Relaxed surfaces of Zr3TaCo8 (R3m)

Miller indices refer to the conventional cell with roughly a = 4.9 Å, c = 23.9 Å. A slab's termination, or an adsorbate's site, needn't be the most stable one. Unless it was free, the lattice is the bulk crystal's, which may come from another functional.

A (0001) slab (16 Co, 2 Ta and 6 Zr atoms, net moment 18.6 μB), relaxed in r2SCAN with the first 8 atoms held:
24
Lattice="4.877 0 0 -2.4385 4.2236 0 0 0 29.4141" pbc="T T F"
Co 0 0 11.978
Zr 0 2.816 12.437
Co 1.224 0.707 13.956
Co 3.653 0.707 13.956
Co 2.439 2.811 13.956
Zr 0 2.816 15.459
Co 2.439 1.408 15.965
Zr 0 0 16.526
Zr 0 0 7.564
Co 0 2.816 8.047
Zr 2.439 1.408 8.625
Co 0 1.397 10.002
Co -1.229 3.525 10.002
Co 1.229 3.525 10.002
Ta 2.439 1.408 11.554
Co 2.439 0.022 17.993
Co 1.239 2.101 17.993
Co 3.638 2.101 17.993
Ta 0 0 19.481
Co 0 2.816 19.863
Zr 2.439 1.408 20.595
Co 0 1.366 21.764
Co -1.256 3.541 21.764
Co 1.256 3.541 21.764

A (10-11) slab (24 Co, 3 Ta and 9 Zr atoms, net moment 26.6 μB), relaxed in r2SCAN with the first 12 atoms held:
36
Lattice="4.877 0 0 -2.4385 8.0821 0 0 0 26.697" pbc="T T F"
Zr 2.439 3.738 11.659
Co 0 2.259 11.926
Co -1.215 6.341 11.916
Co 1.215 6.341 11.916
Zr 2.439 0.763 12.185
Co 0 4.482 12.957
Ta 0 0.127 13.728
Co 1.215 2.626 13.998
Co 3.662 2.626 13.998
Co 0 6.708 13.989
Zr 2.439 5.28 14.246
Co 2.439 0.802 15.038
Zr 0 2.974 7.543
Co 2.439 1.304 7.847
Zr 2.439 7.952 7.86
Co -1.146 5.586 7.975
Co 1.146 5.586 7.975
Co 2.439 3.708 8.726
Ta 0 7.456 9.579
Co 1.213 1.875 9.78
Co 3.664 1.875 9.78
Co 2.439 5.974 9.897
Zr 0 4.5 10.097
Co 0 0.079 10.834
Zr 0 4.523 15.85
Co 2.439 2.984 16.056
Co -1.207 7.066 16.104
Co 1.207 7.066 16.104
Zr 0 1.513 16.316
Co 2.439 5.245 17.21
Ta 2.439 0.869 17.884
Co 1.257 3.355 18.146
Co 3.62 3.355 18.146
Co 2.439 7.364 18.165
Zr 0 5.891 18.524
Co 0 1.464 18.81

A (01-12) slab (24 Co, 3 Ta and 9 Zr atoms, net moment 27.1 μB), relaxed in r2SCAN with the first 12 atoms held:
36
Lattice="4.877 0 0 0 8.442 0 0 0 25.4771" pbc="T T F"
Zr 0 2.942 11.519
Zr 2.439 7.059 11.482
Co 0 0.047 11.993
Co 2.439 4.311 11.998
Zr 2.439 1.466 12.49
Ta 0 5.746 12.511
Co 0 1.474 13.986
Co 1.215 3.604 13.995
Co 3.662 3.604 13.995
Co 2.439 5.688 13.983
Co 1.215 7.787 13.977
Co 3.662 7.787 13.977
Zr 0 8.154 7.379
Zr 2.439 4.593 7.602
Co 2.439 1.326 7.994
Co 0 5.772 8.06
Zr 0 2.774 8.449
Ta 2.439 7.25 8.681
Co 1.207 0.792 9.96
Co 3.67 0.792 9.96
Co 2.439 2.907 9.96
Co 1.215 4.99 10.012
Co 3.662 4.99 10.012
Co 0 7.11 10.028
Zr 2.439 1.495 15.472
Zr 0 5.678 15.474
Co 0 2.916 15.917
Co 2.439 7.048 15.909
Ta 2.439 4.281 16.682
Zr 0 0.066 16.75
Co 2.439 0.121 17.754
Co 1.265 2.299 17.856
Co 3.612 2.299 17.856
Co 0 4.306 17.9
Co 1.262 6.292 17.874
Co 3.615 6.292 17.874

A (10-14) slab (24 Co, 3 Ta and 9 Zr atoms, net moment 27 μB), relaxed in r2SCAN with the first 14 atoms held:
36
Lattice="4.877 0 0 0 9.7495 0 0 0 25.2795" pbc="T T F"
Zr 2.439 2.462 10.948
Zr 2.439 7.427 10.884
Co 1.223 0.083 11.772
Co 3.654 0.083 11.772
Co 1.215 4.92 11.792
Co 3.662 4.92 11.792
Ta 0 2.545 12.614
Zr 0 7.368 12.65
Co 2.439 1.299 13.49
Co 2.439 3.714 13.511
Co 2.439 6.145 13.522
Co 2.439 8.595 13.507
Zr 0 0.117 14.332
Zr 0 4.902 14.396
Zr 0 0.178 7.531
Co 1.261 7.558 8.429
Co 3.616 7.558 8.429
Co 1.294 2.303 8.456
Co 3.583 2.303 8.456
Zr 2.439 4.926 9.021
Ta 2.439 0.078 9.243
Co 0 3.76 9.997
Co 0 6.137 9.978
Co 0 1.282 10.137
Co 0 8.656 10.072
Co 1.23 2.51 15.235
Co 3.647 2.51 15.235
Co 1.241 7.365 15.221
Co 3.636 7.365 15.221
Ta 2.439 5.188 16.077
Zr 2.439 9.61 16.212
Co 0 6.084 16.742
Co 0 8.681 16.763
Co 0 1.29 16.914
Co 0 3.745 16.876
Zr 2.439 2.652 17.586

A (01-15) slab (32 Co, 4 Ta and 12 Zr atoms, net moment 34.6 μB), relaxed in r2SCAN with the first 18 atoms held:
48
Lattice="4.877 0 0 2.4385 10.625 0 0 0 27.5041" pbc="T T F"
Co 1.215 4.789 11.444
Co 3.662 4.789 11.444
Co 2.439 10.135 11.471
Zr 4.877 2.251 12.022
Co 4.877 6.759 12.25
Ta 2.439 0.648 12.484
Co 2.439 3.385 13.032
Co 3.662 8.731 13.058
Co 6.092 8.731 13.058
Zr 2.439 6.247 13.677
Co 4.877 0.042 13.827
Zr 4.877 4.514 14.024
Co 1.224 1.991 14.608
Co 3.653 1.991 14.608
Co 4.877 7.336 14.634
Zr 4.877 10.078 15.186
Co 2.439 3.961 15.414
Ta 2.439 8.475 15.647
Co 4.877 5.226 7.777
Zr 4.877 10.476 7.833
Co 2.439 2.491 8.405
Co 3.674 7.7 8.502
Co 6.08 7.7 8.502
Zr 2.439 5.012 8.823
Co 2.439 9.649 9
Ta 4.877 3.132 9.232
Co 4.877 6.129 9.837
Co 1.218 0.916 9.857
Co 3.659 0.916 9.857
Zr 4.877 9.086 10.493
Co 2.439 2.838 10.702
Zr 2.439 7.294 10.861
Co 4.877 0.565 16.166
Co 3.63 6.003 16.237
Co 6.124 6.003 16.237
Zr 4.877 3.437 16.799
Co 4.877 7.93 16.903
Zr 2.439 1.676 17.24
Co 3.659 9.798 17.78
Co 6.095 9.798 17.78
Co 2.439 4.726 17.907
Ta 4.877 5.724 18.517
Co 4.877 1.053 18.657
Zr 2.439 7.601 18.672
Co 1.221 3.054 19.1
Co 3.656 3.054 19.1
Co 4.877 8.089 19.218
Zr 2.439 0.085 19.813

A (10-17) slab (32 Co, 4 Ta and 12 Zr atoms, net moment 35.9 μB), relaxed in r2SCAN with the first 19 atoms held:
48
Lattice="4.877 0 0 -2.4385 12.6674 0 0 0 25.0864" pbc="T T F"
Zr 0 8.488 10.456
Co 2.439 9.901 10.947
Zr 0 11.349 11.394
Co 1.223 1.238 11.594
Co 3.654 1.238 11.594
Co 2.439 7.547 11.629
Ta 0 3.836 11.734
Co 2.439 5.206 12.279
Zr 0 6.589 12.807
Co 2.439 2.876 12.917
Co -1.224 9.184 12.951
Co 1.224 9.184 12.951
Zr 2.439 11.774 13.11
Co 2.439 0.52 13.6
Zr 0 1.968 14.048
Co 1.215 4.524 14.248
Co 3.662 4.524 14.248
Co 0 10.833 14.282
Ta 2.439 7.122 14.388
Zr 2.439 12.522 7.558
Co 1.268 2.458 7.755
Co 3.609 2.458 7.755
Zr 2.439 5.203 7.768
Co 0 8.879 7.939
Co 0 6.565 8.28
Zr 2.439 8.249 8.653
Co 0 4.244 8.869
Co -1.167 10.761 8.938
Co 1.167 10.761 8.938
Ta 2.439 0.56 9.151
Co 0 1.906 9.661
Zr 2.439 3.34 10.148
Co 1.226 5.885 10.254
Co 3.651 5.885 10.254
Co 2.439 12.271 10.302
Co 0 8.486 14.879
Zr 2.439 9.893 15.424
Co 0 6.146 15.605
Co -1.181 12.504 15.621
Co 1.181 12.504 15.621
Zr 2.439 2.32 15.862
Co 0 3.854 16.244
Co 0 1.566 16.69
Zr 2.439 5.293 16.735
Co -1.255 7.843 16.755
Co 1.255 7.843 16.755
Ta 0 10.489 16.805
Co 2.439 11.609 17.348

A (1 0 -1 10) slab (40 Co, 5 Ta and 15 Zr atoms, net moment 44.7 μB), relaxed in r2SCAN with the first 18 atoms held:
60
Lattice="4.877 0 0 0 16.1725 0 0 0 25.4336" pbc="T T F"
Zr 2.439 11.085 10.843
Zr 0 2.944 10.939
Co 0 7.373 11.698
Co 2.439 15.471 11.657
Ta 2.439 3.729 12.411
Zr 0 11.785 12.466
Co 1.215 1.143 12.699
Co 3.662 1.143 12.699
Co 0 5.17 12.724
Co 1.215 9.204 12.734
Co 3.662 9.204 12.734
Co 2.439 13.259 12.718
Zr 0 14.761 12.922
Zr 2.439 6.621 13.018
Co 0 2.976 13.735
Co 2.439 11.05 13.777
Ta 0 7.406 14.49
Zr 2.439 15.462 14.544
Co 2.439 8.064 7.931
Zr 0 4.363 8.251
Co 2.439 5.832 8.546
Co 1.258 10.109 8.628
Co 3.619 10.109 8.628
Ta 2.439 12.705 8.582
Co 0 14.212 8.615
Zr 2.439 15.67 8.555
Zr 0 7.451 8.693
Co 1.14 1.828 8.767
Co 3.737 1.828 8.767
Co 2.439 3.695 9.53
Co 0 11.904 9.505
Ta 0 0.007 10.346
Zr 2.439 8.064 10.42
Co 1.202 5.496 10.624
Co 3.675 5.496 10.624
Co 0 9.592 10.618
Co 1.222 13.699 10.579
Co 3.655 13.699 10.579
Co 2.439 1.486 10.704
Co 2.439 8.828 14.735
Co 0 0.775 14.779
Co 1.2 4.841 14.804
Co 3.677 4.841 14.804
Co 1.233 12.895 14.812
Co 3.644 12.895 14.812
Zr 2.439 2.299 14.989
Zr 0 10.306 15.044
Co 2.439 6.639 15.867
Co 0 14.633 15.918
Ta 2.439 11.089 16.42
Zr 0 2.902 16.745
Co 1.159 8.507 16.663
Co 3.718 8.507 16.663
Co 1.237 0.291 16.787
Co 3.64 0.291 16.787
Co 0 12.318 16.794
Co 2.439 4.514 16.878
Zr 0 5.997 17.126
Zr 2.439 13.98 17.203
Co 2.439 2.29 17.508

A (02-21) slab (40 Co, 5 Ta and 15 Zr atoms, net moment 45 μB), relaxed in r2SCAN with the first 24 atoms held:
60
Lattice="4.877 0 0 -2.4385 15.9793 0 0 0 25.6492" pbc="T T F"
Co 2.439 5.298 10.789
Co -1.215 13.287 10.795
Co 1.215 13.287 10.795
Ta 0 6.815 10.927
Co 0 11.221 11.317
Zr 0 15.634 11.707
Co 0 1.168 11.846
Co -1.215 9.158 11.838
Co 1.215 9.158 11.838
Zr 2.439 2.665 11.973
Co 2.439 7.126 12.368
Zr 2.439 11.657 12.769
Co 1.215 5.112 12.899
Co 3.662 5.112 12.899
Co 0 13.102 12.892
Ta 2.439 14.619 13.031
Co 0 3.046 13.42
Zr 0 7.459 13.811
Co 1.215 0.982 13.942
Co 3.662 0.982 13.942
Co 2.439 8.971 13.95
Zr 0 10.469 14.077
Co 0 14.93 14.472
Zr 2.439 3.481 14.872
Zr 2.439 15.546 7.431
Co 2.439 1.053 7.613
Zr 0 2.776 7.767
Zr 0 12.137 8.5
Co 0 7.426 8.62
Co 2.439 13.423 8.692
Co 1.182 5.296 8.769
Co 3.695 5.296 8.769
Ta 0 14.971 8.991
Co 2.439 3.296 9.099
Zr 2.439 7.806 9.481
Co 1.205 1.326 9.662
Co 3.672 1.326 9.662
Co 0 9.465 9.697
Zr 2.439 10.878 9.872
Co 2.439 15.288 10.264
Zr 0 3.824 10.615
Co 0 4.918 14.964
Co -1.218 12.884 14.999
Co 1.218 12.884 14.999
Ta 2.439 6.523 15.396
Co 2.439 10.877 15.647
Zr 2.439 15.299 15.865
Co 2.439 0.769 16.055
Co -1.247 8.813 16.057
Co 1.247 8.813 16.057
Zr 0 2.337 16.485
Co 0 6.885 16.539
Co 1.254 4.843 16.922
Co 3.623 4.843 16.922
Zr 0 11.033 17.03
Ta 0 14.045 17.026
Co 2.439 12.878 17.083
Co 2.439 2.666 17.388
Co 1.238 0.201 17.974
Co 3.639 0.201 17.974

A (11-20) slab (40 Co, 5 Ta and 15 Zr atoms, net moment 44.8 μB), relaxed in r2SCAN with the first 24 atoms held:
60
Lattice="8.4472 0 0 2.8157 7.9586 0 0 0 25.9778" pbc="T T F"
Zr 8.447 0.027 11.162
Co 4.218 1.546 11.162
Zr 8.447 3.049 11.162
Co 2.816 3.556 11.162
Zr 5.631 4.117 11.162
Co 9.86 5.568 11.162
Ta 5.631 7.091 11.162
Co 8.447 7.528 11.162
Co 2.114 1.546 12.377
Co 6.338 1.546 12.386
Co 3.517 5.568 12.378
Co 7.741 5.568 12.385
Zr 4.224 0.027 13.601
Co 8.442 1.546 13.601
Zr 4.224 3.049 13.601
Co 7.039 3.556 13.601
Zr 9.855 4.117 13.601
Co 5.636 5.568 13.601
Ta 9.855 7.091 13.601
Co 4.224 7.528 13.601
Co 2.114 1.546 14.825
Co 6.338 1.546 14.816
Co 3.517 5.568 14.824
Co 7.741 5.568 14.816
Co 2.087 1.548 7.643
Co 6.429 1.443 7.668
Co 3.381 5.665 7.683
Co 7.984 5.707 7.715
Zr 4.133 0.003 8.649
Zr 4.343 3.162 8.588
Zr 9.753 3.996 8.594
Co 7.042 3.563 8.735
Co 8.443 1.515 8.787
Co 5.641 5.562 8.773
Ta 9.894 7.069 8.757
Co 4.199 7.535 8.83
Co 6.278 1.522 9.941
Co 2.164 1.588 9.956
Co 3.478 5.523 9.951
Co 7.749 5.58 9.975
Zr 0.053 0.096 15.957
Zr 5.604 4.059 16.015
Co 9.844 5.564 16.017
Co 8.43 7.528 16.009
Co 4.206 1.53 16.084
Zr 8.489 3.122 16.071
Co 2.798 3.544 16.09
Ta 5.711 7.066 16.057
Co 6.223 1.464 17.38
Co 2.19 1.631 17.397
Co 3.402 5.498 17.354
Co 7.81 5.613 17.351
Ta 9.991 7.014 18.147
Co 8.421 1.587 18.234
Co 6.914 3.534 18.234
Co 5.632 5.59 18.159
Co 4.284 7.532 18.154
Zr 4.094 3.201 18.475
Zr 7.094 7.905 18.526
Zr 9.496 4.157 18.696

A (11-23) slab (40 Co, 5 Ta and 15 Zr atoms, net moment 45.4 μB), relaxed in r2SCAN with the first 24 atoms held:
60
Lattice="8.4472 0 0 -1.4079 8.3238 0 0 0 26.2332" pbc="T T F"
Ta 1.408 6.066 11.016
Co 4.224 6.483 11.143
Zr 7.039 6.921 11.278
Co 4.218 0.05 11.723
Co -0.706 4.253 11.731
Co 3.517 4.251 11.739
Zr 0 1.487 12.163
Co 2.816 1.971 12.311
Zr 5.631 2.508 12.476
Co 1.412 3.895 12.901
Co 0.707 8.018 12.884
Co 4.93 8.015 12.893
Ta 5.631 5.351 13.347
Co 0 5.769 13.475
Zr 2.816 6.207 13.609
Co 3.517 3.538 14.063
Co 7.741 3.536 14.07
Co 7.034 7.659 14.054
Zr 4.224 0.772 14.495
Co 7.039 1.256 14.643
Zr 1.408 1.793 14.807
Co 5.636 3.18 15.232
Co 0.707 7.301 15.224
Co 4.93 7.303 15.216
Zr -0.054 2.619 7.618
Zr 5.479 4.135 7.944
Co 2.741 3.204 7.991
Co 2.098 1.032 8.297
Co 6.142 1.242 8.263
Co 1.363 5.196 8.567
Zr 2.707 7.532 8.586
Ta 5.606 7.069 8.891
Co -0.112 7.153 8.871
Co -0.823 4.929 9.287
Co -0.015 0.803 9.385
Co 3.532 5.037 9.37
Zr 4.209 2.11 9.84
Co 7.022 2.682 9.974
Zr 1.391 3.179 10.196
Co 2.152 0.344 10.584
Co 6.312 0.432 10.554
Co 5.624 4.593 10.562
Ta 1.504 4.629 15.727
Co 4.207 5.062 15.747
Zr 7.089 5.582 15.913
Co 7.701 2.793 16.37
Co 3.547 2.872 16.368
Co 2.814 6.949 16.415
Co 2.784 0.58 17.025
Zr 0.099 0.167 17.118
Zr 5.482 0.79 17.365
Co 1.441 2.574 17.462
Co 4.924 6.508 17.492
Co 0.731 6.667 17.549
Ta 5.587 3.839 17.766
Co 0.132 4.431 17.927
Zr 2.839 5.102 18.359
Co 6.918 6.006 18.446
Co 7.475 2.301 18.557
Co 3.616 2.386 18.573

A (01-18) slab (40 Co, 5 Ta and 15 Zr atoms, net moment 46.8 μB), relaxed in r2SCAN with the first 24 atoms held:
60
Lattice="4.877 0 0 0 13.7911 0 0 0 26.0217" pbc="T T F"
Co 2.439 0.882 11.181
Co 0 4.345 11.194
Co 2.439 7.809 11.21
Co 0 11.236 11.188
Zr 0 1.753 12.405
Co 1.215 6.079 12.432
Co 3.662 6.079 12.432
Zr 2.439 10.351 12.375
Co 1.224 12.954 12.395
Co 3.653 12.954 12.395
Zr 2.439 3.519 12.465
Ta 0 8.685 12.456
Co 2.439 0.896 13.631
Co 0 4.36 13.647
Co 2.439 7.787 13.625
Co 0 11.223 13.618
Zr 0 6.902 14.812
Co 1.215 9.505 14.832
Co 3.662 9.505 14.832
Zr 2.439 12.095 14.843
Zr 0 0.07 14.902
Co 1.223 2.63 14.869
Co 3.654 2.63 14.869
Ta 2.439 5.235 14.894
Zr 2.439 3.563 7.374
Zr 0 8.536 7.518
Zr 2.439 10.566 7.55
Co 1.251 6.059 7.811
Co 3.626 6.059 7.811
Ta 0 1.749 7.86
Co 1.201 13.032 7.853
Co 3.676 13.032 7.853
Co 2.439 1.052 8.636
Co 0 4.247 8.597
Co 2.439 7.916 8.656
Co 0 11.161 8.67
Ta 2.439 12.063 9.943
Co 1.22 2.647 9.962
Co 3.657 2.647 9.962
Zr 2.439 5.149 9.98
Zr 0 6.971 10.048
Co 1.218 9.524 9.955
Co 3.659 9.524 9.955
Zr 0 13.762 10.047
Co 0 4.314 16.029
Co 2.439 0.974 16.065
Co 2.439 7.833 16.06
Co 0 11.187 16.071
Co 1.215 6.015 17.212
Co 3.662 6.015 17.212
Ta 0 1.68 17.305
Co 1.198 13.04 17.268
Co 3.679 13.04 17.268
Zr 2.439 3.534 17.357
Zr 0 8.532 17.377
Zr 2.439 10.542 17.424
Co 2.439 0.967 18.345
Co 0 4.051 18.294
Co 2.439 7.684 18.343
Co 0 11.269 18.377
